Relaxed structures: Pm-3m NbO(100) on Cmcm YGe(001)

5 cells of NbO(100) on 4 of YGe(001), with [010] along [100]; the film is strained by +1.6% and +1.6% in the plane and −0.5% along its normal. The learned potential PET-MAD placed the film on the substrate, for up to three pairs of terminations. DFT then relaxed up to 6 Å on each side of the interface, with the rest of the substrate held and the rest of the film rigid, and the same atoms of each slab alone.

The interface (24 Ge, 45 Nb, 45 O and 24 Y atoms), relaxed in r2SCAN+rVV10:
138
Lattice="4.2763 0 0 0 21.3701 0 0 0 38.4" pbc="T T F"
Y 0.002 1.481 7.729
Ge 0.004 4.721 7.674
Y 2.14 6.824 7.729
Ge 2.142 10.063 7.674
Y 0.002 12.166 7.729
Ge 0.004 15.406 7.674
Y 2.14 17.509 7.729
Ge 2.142 20.748 7.674
Ge 2.139 0.96 9.69
Y 2.14 3.929 9.675
Ge 0.001 6.303 9.69
Y 0.002 9.272 9.675
Ge 2.139 11.645 9.69
Y 2.14 14.614 9.675
Ge 0.001 16.988 9.69
Y 0.002 19.957 9.675
Y 0.002 1.52 11.7
Ge 0 4.486 11.711
Y 2.14 6.862 11.7
Ge 2.139 9.829 11.711
Y 0.002 12.205 11.7
Ge 0 15.171 11.711
Y 2.14 17.547 11.7
Ge 2.139 20.514 11.711
Y 2.139 3.862 13.52
Ge 0.003 6.343 13.568
Ge 2.139 0.967 13.667
Y 0.002 19.977 13.735
Y 0.003 9.292 13.759
Y 2.141 14.632 13.803
Ge 0.003 17.037 13.758
Ge 2.141 11.706 13.967
Ge 0.001 4.609 15.3
Y 0 1.689 15.564
Y 2.141 6.609 15.556
Ge 2.142 20.707 15.665
Ge 2.143 9.625 15.841
Y 2.142 17.69 15.806
Ge 0.004 15.444 15.854
Y 0.005 11.979 16.236
Y 2.144 14.668 17.638
Y 0.007 8.457 17.737
Y 0.008 20.86 17.806
Y 0.013 4.22 17.962
Ge 2.15 1.918 18.32
Ge 2.146 10.673 18.335
Ge 2.148 6.299 18.486
Ge 2.147 18.951 18.542
Nb 0.009 10.568 20.185
Nb 2.148 12.596 20.22
Nb 0.009 14.709 20.213
Nb 0.011 1.907 20.25
Nb 2.15 4.046 20.328
Nb 0.01 6.265 20.325
O 0.01 8.415 20.298
Nb 2.148 8.36 20.294
O 0.01 16.823 20.281
Nb 2.148 16.911 20.268
Nb 0.01 18.909 20.283
O 0.01 21.119 20.307
Nb 2.148 21.204 20.288
O 0.011 4.089 20.391
O 0.009 12.635 20.42
O 0.011 1.922 22.337
O 0.01 10.478 22.313
Nb 2.148 10.51 22.336
O 2.148 12.635 22.335
Nb 2.149 14.745 22.346
O 0.011 14.757 22.344
O 2.148 16.877 22.338
Nb 2.149 1.933 22.352
O 2.149 4.082 22.385
O 0.011 6.223 22.383
Nb 2.149 6.223 22.371
O 2.148 8.367 22.358
O 0.011 19.032 22.353
Nb 2.149 19.026 22.361
O 2.148 21.153 22.358
Nb 0.011 1.942 24.442
O 0.011 4.076 24.414
O 0.011 8.359 24.408
Nb 0.01 10.492 24.421
O 0.01 12.625 24.398
Nb 2.149 12.617 24.441
Nb 0.01 14.763 24.437
O 0.011 16.894 24.403
Nb 2.149 16.883 24.448
Nb 0.01 19.034 24.442
O 0.011 21.168 24.41
Nb 2.149 4.059 24.456
Nb 0.011 6.221 24.457
Nb 2.149 8.352 24.451
Nb 2.149 21.164 24.453
O 0.011 1.934 26.525
Nb 2.151 1.938 26.454
O 2.144 4.076 26.526
O 0.011 6.208 26.525
Nb 2.151 6.212 26.454
O 2.144 8.35 26.526
O 0.011 10.482 26.525
Nb 2.151 10.486 26.454
O 2.144 12.624 26.526
O 0.011 14.756 26.525
Nb 2.151 14.76 26.454
O 2.144 16.898 26.526
O 0.011 19.03 26.525
Nb 2.151 19.035 26.454
O 2.144 21.172 26.526
O 0.012 4.075 28.553
O 0.012 8.349 28.553
O 0.012 12.623 28.553
O 0.012 16.897 28.553
O 0.012 21.171 28.553
Nb 0.012 1.938 28.706
Nb 2.151 4.061 28.706
Nb 0.012 6.212 28.706
Nb 2.151 8.335 28.706
Nb 0.012 10.486 28.706
Nb 2.151 12.609 28.706
Nb 0.012 14.76 28.706
Nb 2.151 16.883 28.706
Nb 0.012 19.034 28.706
Nb 2.151 21.157 28.706
Nb 2.154 1.946 30.59
Nb 2.154 6.22 30.59
Nb 2.154 10.494 30.59
Nb 2.154 14.768 30.59
Nb 2.154 19.042 30.59
O 0.008 1.937 30.717
O 2.147 4.075 30.719
O 0.008 6.211 30.717
O 2.147 8.349 30.719
O 0.008 10.485 30.717
O 2.147 12.623 30.719
O 0.008 14.759 30.717
O 2.147 16.897 30.719
O 0.008 19.033 30.717
O 2.147 21.171 30.719

The strained slab of Pm-3m NbO(100) alone (45 Nb and 45 O atoms), relaxed in r2SCAN+rVV10:
90
Lattice="4.2763 0 0 0 21.3701 0 0 0 24" pbc="T T F"
O 0.021 4.109 6.726
O 0.021 8.383 6.726
O 0.021 12.657 6.726
O 0.021 16.931 6.726
O 0.021 21.205 6.726
Nb 0.017 1.974 7.045
Nb 0.017 6.248 7.045
Nb 0.017 10.522 7.045
Nb 0.017 14.796 7.045
Nb 0.017 19.07 7.045
Nb 2.157 4.112 7.054
Nb 2.157 8.386 7.054
Nb 2.157 12.659 7.054
Nb 2.157 16.933 7.054
Nb 2.157 21.208 7.054
Nb 2.159 1.974 8.988
Nb 2.159 6.248 8.988
Nb 2.159 10.522 8.988
Nb 2.159 14.796 8.988
Nb 2.159 19.071 8.988
O 0.022 1.974 9.063
O 2.157 4.111 9.073
O 0.022 6.248 9.063
O 2.157 8.385 9.073
O 0.022 10.521 9.063
O 2.157 12.659 9.073
O 0.021 14.796 9.063
O 2.157 16.933 9.073
O 0.022 19.07 9.063
O 2.157 21.207 9.073
O 0.021 4.112 11.12
O 0.021 8.386 11.119
O 0.021 12.66 11.12
O 0.021 16.934 11.119
O 0.021 21.208 11.119
Nb 0.018 1.975 11.185
Nb 2.16 4.11 11.202
Nb 0.018 6.249 11.185
Nb 2.16 8.384 11.202
Nb 0.018 10.523 11.185
Nb 2.16 12.658 11.202
Nb 0.018 14.797 11.185
Nb 2.16 16.932 11.202
Nb 0.018 19.071 11.185
Nb 2.16 21.206 11.202
Nb 2.16 1.977 13.191
Nb 2.16 6.251 13.191
Nb 2.16 10.525 13.191
Nb 2.16 14.799 13.191
Nb 2.16 19.073 13.191
O 0.02 1.972 13.261
O 2.153 4.115 13.262
O 0.02 6.247 13.261
O 2.153 8.389 13.262
O 0.02 10.521 13.261
O 2.153 12.663 13.262
O 0.02 14.795 13.261
O 2.153 16.937 13.262
O 0.02 19.069 13.261
O 2.153 21.211 13.262
O 0.021 4.114 15.29
O 0.021 8.387 15.29
O 0.021 12.662 15.29
O 0.021 16.936 15.29
O 0.021 21.21 15.29
Nb 0.021 1.977 15.443
Nb 2.16 4.1 15.443
Nb 0.021 6.251 15.443
Nb 2.16 8.374 15.443
Nb 0.021 10.525 15.443
Nb 2.16 12.648 15.443
Nb 0.021 14.799 15.443
Nb 2.16 16.922 15.443
Nb 0.021 19.073 15.443
Nb 2.16 21.196 15.443
Nb 2.163 1.985 17.327
Nb 2.163 6.259 17.327
Nb 2.163 10.533 17.327
Nb 2.163 14.807 17.327
Nb 2.163 19.081 17.327
O 0.017 1.975 17.453
O 2.155 4.113 17.456
O 0.017 6.249 17.453
O 2.155 8.387 17.456
O 0.017 10.523 17.453
O 2.155 12.661 17.456
O 0.017 14.797 17.453
O 2.155 16.935 17.456
O 0.017 19.071 17.453
O 2.155 21.209 17.456

The interface (24 Ge, 45 Nb, 45 O and 24 Y atoms), relaxed in r2SCAN+rVV10:
138
Lattice="4.2763 0 0 0 21.3701 0 0 0 38.4" pbc="T T F"
Y 0.002 1.481 7.628
Ge 0.004 4.721 7.573
Y 2.14 6.824 7.628
Ge 2.142 10.063 7.573
Y 0.002 12.166 7.628
Ge 0.004 15.406 7.573
Y 2.14 17.509 7.628
Ge 2.142 20.748 7.573
Ge 2.139 0.96 9.588
Y 2.14 3.929 9.574
Ge 0.001 6.303 9.588
Y 0.002 9.272 9.574
Ge 2.139 11.645 9.588
Y 2.14 14.614 9.574
Ge 0.001 16.988 9.588
Y 0.002 19.957 9.574
Y 0.002 1.52 11.599
Ge 0 4.486 11.609
Y 2.14 6.862 11.599
Ge 2.139 9.829 11.609
Y 0.002 12.205 11.599
Ge 0 15.171 11.609
Y 2.14 17.547 11.599
Ge 2.139 20.514 11.609
Ge 2.102 0.963 13.549
Y 4.259 19.943 13.52
Y 2.169 3.92 13.552
Ge 2.095 11.663 13.586
Y 2.155 14.633 13.569
Ge 0.044 17.002 13.562
Ge 0.035 6.357 13.701
Y 4.225 9.3 13.675
Y 4.188 1.487 15.497
Ge 0.108 4.444 15.524
Y 4.178 12.408 15.525
Y 2.268 17.604 15.515
Ge 0.121 15.344 15.624
Ge 2.033 20.521 15.573
Y 2.22 6.908 15.795
Ge 1.948 9.981 15.753
Ge 1.893 0.766 17.436
Ge 2.009 12.028 17.441
Ge 0.248 17.116 17.377
Ge 0.259 5.822 17.611
Y 2.46 3.732 17.712
Y 4.005 19.978 17.916
Y 3.924 9.902 18.038
Y 2.945 14.935 18.552
O 3.187 8.603 19.931
Nb 1.005 12.66 19.933
O 0.931 14.897 19.858
O 0.921 19.266 19.884
Nb 1.195 0.139 20.022
O 0.975 2.205 19.995
O 2.928 4.192 19.972
O 0.799 10.562 19.972
O 3.154 13.024 19.968
O 2.991 16.871 19.975
Nb 0.86 17.109 19.982
O 3.297 21.239 19.977
Nb 0.743 4.351 20.081
O 0.977 6.406 20.09
Nb 1.126 8.407 20.099
Nb 3.139 0.004 22.012
Nb 0.965 2.124 22.025
Nb 3.06 4.265 22.033
Nb 3.114 8.532 22.025
Nb 0.986 10.677 22.005
Nb 3.075 12.796 21.999
Nb 0.942 14.924 21.988
Nb 3.081 17.088 22.011
Nb 0.979 19.203 21.957
O 3.105 2.132 22.118
Nb 0.941 6.392 22.097
O 3.084 6.4 22.149
O 3.111 10.669 22.087
O 3.077 14.938 22.063
O 3.111 19.217 22.059
O 0.957 2.121 24.145
O 3.071 4.24 24.139
O 3.111 8.545 24.131
O 0.951 10.674 24.126
O 3.101 12.822 24.122
O 0.945 14.946 24.11
O 3.084 17.059 24.123
O 0.959 19.221 24.108
O 3.118 21.332 24.128
Nb 0.928 4.245 24.199
O 0.955 6.394 24.174
Nb 0.975 8.546 24.187
Nb 0.965 12.815 24.166
Nb 0.943 17.085 24.153
Nb 0.985 21.35 24.176
Nb 0.955 2.111 26.212
O 3.092 2.128 26.235
Nb 3.094 4.264 26.212
Nb 0.955 6.385 26.212
O 3.092 6.402 26.235
Nb 3.094 8.538 26.212
Nb 0.955 10.659 26.212
O 3.092 10.676 26.235
Nb 3.094 12.812 26.212
Nb 0.955 14.933 26.212
O 3.092 14.95 26.235
Nb 3.094 17.086 26.212
Nb 0.955 19.207 26.212
O 3.092 19.224 26.235
Nb 3.094 21.36 26.212
O 0.946 2.132 28.322
O 3.09 4.25 28.322
O 0.946 6.407 28.322
O 3.09 8.524 28.322
O 0.946 10.681 28.322
O 3.09 12.798 28.322
O 0.946 14.954 28.322
O 3.09 17.073 28.322
O 0.946 19.229 28.322
O 3.09 21.346 28.322
Nb 0.953 4.271 28.484
Nb 0.953 8.545 28.484
Nb 0.953 12.819 28.484
Nb 0.953 17.093 28.484
Nb 0.953 21.367 28.484
Nb 3.087 0.016 30.356
Nb 0.94 2.105 30.356
Nb 3.087 4.29 30.356
Nb 0.94 6.379 30.356
Nb 3.087 8.564 30.356
Nb 0.94 10.653 30.356
Nb 3.087 12.838 30.356
Nb 0.94 14.927 30.356
Nb 3.087 17.112 30.356
Nb 0.94 19.201 30.356
O 3.084 2.153 30.828
O 3.084 6.427 30.828
O 3.084 10.701 30.828
O 3.084 14.975 30.828
O 3.084 19.249 30.828

The strained slab of Pm-3m NbO(100) alone (45 Nb and 45 O atoms), relaxed in r2SCAN+rVV10:
90
Lattice="4.2763 0 0 0 21.3701 0 0 0 24" pbc="T T F"
O 0.939 2.117 6.598
O 3.077 4.253 6.595
O 0.939 6.391 6.598
O 3.077 8.528 6.595
O 0.939 10.665 6.598
O 3.077 12.801 6.595
O 0.939 14.939 6.598
O 3.077 17.076 6.595
O 0.939 19.213 6.598
O 3.077 21.349 6.595
Nb 0.939 4.256 6.709
Nb 0.939 8.53 6.709
Nb 0.939 12.804 6.709
Nb 0.939 17.078 6.709
Nb 0.939 21.352 6.709
Nb 0.939 2.116 8.603
Nb 3.077 4.255 8.6
Nb 0.939 6.389 8.603
Nb 3.077 8.529 8.6
Nb 0.939 10.664 8.603
Nb 3.077 12.803 8.6
Nb 0.939 14.937 8.603
Nb 3.077 17.077 8.6
Nb 0.939 19.212 8.603
Nb 3.077 21.351 8.6
O 3.077 2.118 8.735
O 3.077 6.392 8.736
O 3.077 10.666 8.735
O 3.077 14.94 8.735
O 3.077 19.214 8.735
O 0.939 2.121 10.758
Nb 0.939 4.259 10.813
O 3.077 4.251 10.752
O 0.939 6.395 10.758
Nb 0.939 8.533 10.813
O 3.077 8.525 10.752
O 0.939 10.669 10.757
Nb 0.939 12.807 10.813
O 3.077 12.799 10.752
O 0.939 14.943 10.758
Nb 0.939 17.081 10.813
O 3.077 17.073 10.752
O 0.939 19.217 10.758
O 3.077 21.347 10.752
Nb 0.939 21.355 10.813
Nb 0.939 2.11 12.828
O 3.076 2.126 12.85
Nb 3.079 4.262 12.827
Nb 0.939 6.384 12.828
O 3.076 6.4 12.85
Nb 3.079 8.536 12.827
Nb 0.939 10.658 12.828
O 3.076 10.674 12.85
Nb 3.079 12.81 12.827
Nb 0.939 14.932 12.828
O 3.076 14.948 12.85
Nb 3.079 17.084 12.827
Nb 0.939 19.206 12.828
O 3.076 19.222 12.85
Nb 3.079 21.358 12.827
O 0.93 2.131 14.937
O 3.074 4.249 14.937
O 0.93 6.405 14.937
O 3.074 8.523 14.937
O 0.93 10.679 14.937
O 3.074 12.797 14.937
O 0.93 14.953 14.937
O 3.074 17.071 14.937
O 0.93 19.227 14.937
O 3.074 21.345 14.937
Nb 0.938 4.27 15.099
Nb 0.938 8.544 15.099
Nb 0.938 12.818 15.099
Nb 0.938 17.092 15.099
Nb 0.938 21.366 15.099
Nb 3.072 0.015 16.971
Nb 0.924 2.103 16.972
Nb 3.072 4.289 16.971
Nb 0.924 6.377 16.972
Nb 3.072 8.563 16.971
Nb 0.924 10.651 16.972
Nb 3.072 12.837 16.971
Nb 0.924 14.925 16.972
Nb 3.072 17.111 16.971
Nb 0.924 19.199 16.972
O 3.069 2.151 17.443
O 3.069 6.425 17.443
O 3.069 10.699 17.443
O 3.069 14.973 17.443
O 3.069 19.247 17.443
